Relaxed structures: P-3m1 SiTe2(10-10) on P63mc AlN(10-10)

4 cells of SiTe2(10-10) on 7 of AlN(10-10), with [1-213] along [2-423]; the film is strained by +5.0% and +0.1% in the plane and −0.8% along its normal. The learned potential PET-MAD placed the film on the substrate, for up to three pairs of terminations. DFT then relaxed up to 6 Å on each side of the interface, with the rest of the substrate held and the rest of the film rigid, and the same atoms of each slab alone.

The interface (98 Al, 98 N, 16 Si and 32 Te atoms), relaxed in r2SCAN+rVV10:
244
Lattice="-6.2031 4.9718 0 -9.3047 -9.9436 0 0 0 44.8" pbc="T T F"
N -12.408 -6.856 6.743
N -9.306 -6.856 6.743
N -12.408 -1.884 6.743
N -9.306 -1.884 6.743
N -6.205 -1.884 6.743
N -3.103 -1.884 6.743
N -6.205 3.088 6.743
Al -12.409 -5.106 6.939
Al -9.308 -5.106 6.939
Al -6.206 -5.106 6.939
Al -9.308 -0.134 6.939
Al -6.206 -0.134 6.939
Al -3.104 -0.134 6.939
Al -6.206 4.838 6.939
Al -10.856 -7.439 7.509
Al -7.755 -7.439 7.509
Al -10.856 -2.468 7.509
Al -7.755 -2.468 7.509
Al -4.653 -2.468 7.509
Al -7.755 2.504 7.509
Al -4.653 2.504 7.509
N -13.96 -4.367 7.572
N -10.858 -4.367 7.572
N -7.757 -4.367 7.572
N -4.655 -4.367 7.572
N -7.757 0.605 7.572
N -4.655 0.605 7.572
N -1.553 0.605 7.572
N -10.857 -6.879 9.382
N -7.755 -6.879 9.382
Al -13.958 -4.994 9.418
Al -10.857 -4.994 9.418
Al -7.755 -4.994 9.418
N -10.857 -1.907 9.382
N -7.755 -1.907 9.382
N -4.654 -1.907 9.382
Al -10.857 -0.023 9.418
Al -7.755 -0.023 9.418
Al -4.654 -0.023 9.418
Al -1.552 -0.023 9.418
N -7.755 3.065 9.382
N -4.654 3.065 9.382
N -9.306 -9.357 10.268
Al -12.407 -7.454 10.264
Al -9.306 -7.454 10.264
N -12.408 -4.386 10.268
N -9.306 -4.386 10.268
N -6.205 -4.386 10.268
Al -12.407 -2.482 10.264
Al -9.306 -2.482 10.264
Al -6.204 -2.482 10.264
Al -3.103 -2.482 10.264
N -9.306 0.586 10.268
N -6.205 0.586 10.268
N -3.103 0.586 10.268
Al -6.204 2.489 10.264
N -12.406 -6.878 12.063
N -9.305 -6.878 12.063
Al -12.406 -4.98 12.063
Al -9.305 -4.98 12.063
Al -6.203 -4.98 12.063
N -12.406 -1.906 12.063
N -9.305 -1.906 12.063
N -6.203 -1.906 12.063
N -3.102 -1.906 12.063
Al -9.305 -0.008 12.063
Al -6.203 -0.008 12.063
Al -3.102 -0.008 12.063
N -6.203 3.066 12.063
Al -6.203 4.963 12.063
Al -10.856 -7.466 12.958
Al -7.754 -7.466 12.958
N -13.957 -4.392 12.958
N -10.856 -4.392 12.958
N -7.754 -4.392 12.958
N -4.652 -4.392 12.958
Al -10.856 -2.494 12.958
Al -7.754 -2.494 12.958
Al -4.652 -2.494 12.958
N -7.754 0.58 12.958
N -4.652 0.58 12.958
N -1.551 0.58 12.958
Al -7.754 2.477 12.958
Al -4.652 2.477 12.958
N -10.856 -6.878 14.749
N -7.754 -6.878 14.749
Al -13.957 -4.98 14.749
Al -10.855 -4.98 14.749
Al -7.754 -4.98 14.749
N -10.856 -1.906 14.749
N -7.754 -1.906 14.749
N -4.652 -1.906 14.749
Al -10.856 -0.008 14.749
Al -7.754 -0.008 14.749
Al -4.652 -0.008 14.749
Al -1.551 -0.008 14.749
N -7.754 3.066 14.749
N -4.652 3.066 14.749
N -9.305 -9.364 15.644
Al -9.305 -7.466 15.644
N -12.406 -4.392 15.644
N -9.305 -4.392 15.644
N -6.203 -4.392 15.644
Al -12.406 -2.494 15.644
Al -9.305 -2.494 15.644
Al -6.203 -2.494 15.644
Al -3.102 -2.494 15.644
N -9.305 0.58 15.644
N -6.203 0.58 15.644
N -3.102 0.58 15.644
Al -6.203 2.477 15.644
Al -3.102 2.477 15.644
N -12.406 -6.878 17.435
N -9.305 -6.878 17.435
Al -12.406 -4.98 17.435
Al -9.305 -4.98 17.435
Al -6.203 -4.98 17.435
N -12.406 -1.906 17.435
N -9.305 -1.906 17.435
N -6.203 -1.906 17.435
N -3.102 -1.906 17.435
Al -9.305 -0.008 17.435
Al -6.203 -0.008 17.435
Al -3.102 -0.008 17.435
N -6.203 3.066 17.435
Al -6.203 4.963 17.435
Al -10.856 -7.466 18.33
Al -7.754 -7.466 18.33
N -13.957 -4.392 18.33
N -10.856 -4.392 18.33
N -7.754 -4.392 18.33
N -4.652 -4.392 18.33
Al -10.856 -2.494 18.33
Al -7.754 -2.494 18.33
Al -4.652 -2.494 18.33
N -7.754 0.58 18.33
N -4.652 0.58 18.33
N -1.551 0.58 18.33
Al -7.754 2.477 18.33
Al -4.652 2.477 18.33
N -10.856 -6.884 20.127
N -7.745 -6.885 20.138
Al -13.959 -4.971 20.128
Al -10.854 -4.981 20.124
Al -7.75 -4.986 20.132
N -10.841 -1.913 20.123
N -7.757 -1.9 20.111
N -4.648 -1.895 20.113
Al -10.843 -0.02 20.112
Al -7.753 0.001 20.123
Al -4.65 0.003 20.122
Al -1.553 0.009 20.134
N -7.761 3.078 20.135
N -4.654 3.071 20.134
N -9.3 -9.363 21.031
Al -9.307 -7.464 21.03
N -12.413 -4.395 21.014
N -9.307 -4.414 20.999
N -6.169 -4.399 21.005
Al -12.386 -2.506 21.014
Al -9.294 -2.53 21.005
Al -6.205 -2.508 20.959
Al -3.112 -2.488 21.009
N -9.313 0.59 21.014
N -6.192 0.605 21.003
N -3.114 0.584 21.035
Al -6.209 2.493 21.017
Al -3.097 2.478 21.014
N -6.216 -1.866 22.723
N -12.395 -6.852 22.822
N -9.313 -6.89 22.844
Al -12.338 -4.956 22.826
Al -6.225 -4.997 22.808
N -12.345 -1.906 22.826
N -9.269 -1.901 22.804
N -3.14 -1.862 22.839
Al -9.235 -0.031 22.801
Al -6.257 0.013 22.795
Al -9.308 -4.979 22.861
Al -3.053 0.032 22.858
Al -0.061 0.044 22.855
N -6.236 3.108 22.852
N -7.738 -4.386 23.552
Al -10.788 -2.604 23.644
Al -7.713 -2.603 23.595
Al -4.722 -2.45 23.58
N -7.751 0.603 23.611
Al -7.796 2.407 23.632
Al -4.646 2.555 23.628
Al -10.867 -7.519 23.7
Al -7.732 -7.421 23.671
N -13.939 -4.353 23.683
N -10.844 -4.395 23.66
N -4.602 -4.345 23.707
N -1.563 0.619 23.698
N -4.671 0.656 23.657
Si -4.528 -4.388 25.448
Te -13.941 -5.281 25.603
Te -4.858 0.74 25.786
Te -6.148 -2.565 26.045
Te -7.612 -6.547 26.102
Te -10.05 -1.75 26.21
Te -8.508 2.038 26.282
Si -11.603 -7.128 26.57
Si -12.198 -3.45 26.835
Si -3.145 -0.659 27.055
Te -10.19 -5.113 27.499
Te -1.196 0.715 27.884
Te -4.073 3.097 28.611
Te -5.397 -4.468 28.912
Te -4.831 -0.613 28.972
Te -12.911 -3.02 29.251
Si -11.556 -5.212 30.105
Si -2.927 1.001 30.166
Si -3.861 -2.811 30.29
Si -10.781 -1.46 30.348
Te -10.304 -7.341 31.231
Te -9.528 -3.612 31.231
Te -1.774 -1.126 31.231
Te -8.753 0.117 31.231
Te -6.162 -6.165 32.319
Te -13.141 -4.922 32.319
Te -5.387 -2.436 32.319
Te -4.612 1.292 32.319
Si -12.011 -7.154 33.387
Si -11.235 -3.425 33.387
Si -3.482 -0.939 33.387
Si -10.46 0.304 33.387
Te -9.762 -5.413 34.427
Te -8.987 -1.684 34.427
Te -1.233 0.802 34.427
Te -8.211 2.045 34.427
Te -5.852 -4.737 35.651
Te -12.831 -3.494 35.651
Te -5.077 -1.008 35.651
Te -4.301 2.721 35.651
Si -10.772 -4.59 36.609
Si -3.018 -2.105 36.609
Si -9.997 -0.862 36.609
Si -2.243 1.624 36.609
Te -10.513 -6.586 38.138
Te -9.738 -2.857 38.138
Te -1.984 -0.371 38.138
Te -8.962 0.872 38.138

The strained slab of P-3m1 SiTe2(10-10) alone (16 Si and 32 Te atoms), relaxed in r2SCAN+rVV10:
48
Lattice="-6.2031 4.9718 0 -9.3047 -9.9436 0 0 0 26.88" pbc="T T F"
Te -5.387 -4.212 6.7
Te -12.684 -4.863 7.338
Te -7.181 -6.18 7.375
Te -2.984 1.13 7.424
Si -11.904 -2.852 8.664
Te -8.235 1.872 8.655
Te -9.495 -2.023 8.826
Si -10.315 0.409 8.807
Si -11.92 -6.727 8.892
Si -2.664 -0.683 9.213
Te -9.832 -5.748 9.918
Te -0.679 0.28 10.327
Te -5.622 -4.24 10.825
Te -4.681 -0.685 10.751
Te -4.103 2.995 10.937
Te -12.753 -3.035 11.06
Si -11.345 -5.218 12.097
Si -3.724 -2.754 12.229
Si -10.707 -1.487 12.169
Si -2.786 1.002 12.187
Te -10.197 -7.349 13.197
Te -9.421 -3.62 13.197
Te -1.667 -1.135 13.197
Te -8.646 0.108 13.197
Te -6.055 -6.174 14.285
Te -13.034 -4.931 14.285
Te -5.28 -2.445 14.285
Te -4.505 1.284 14.285
Si -11.904 -7.162 15.352
Si -11.129 -3.433 15.352
Si -3.375 -0.947 15.352
Si -10.353 0.296 15.352
Te -9.655 -5.421 16.393
Te -8.88 -1.692 16.393
Te -1.126 0.793 16.393
Te -8.104 2.036 16.393
Te -5.745 -4.745 17.617
Te -12.724 -3.502 17.617
Te -4.97 -1.016 17.617
Te -4.194 2.713 17.617
Si -10.665 -4.599 18.575
Si -2.911 -2.113 18.575
Si -9.89 -0.87 18.575
Si -2.136 1.616 18.575
Te -10.406 -6.594 20.104
Te -9.631 -2.865 20.104
Te -1.877 -0.379 20.104
Te -8.855 0.864 20.104
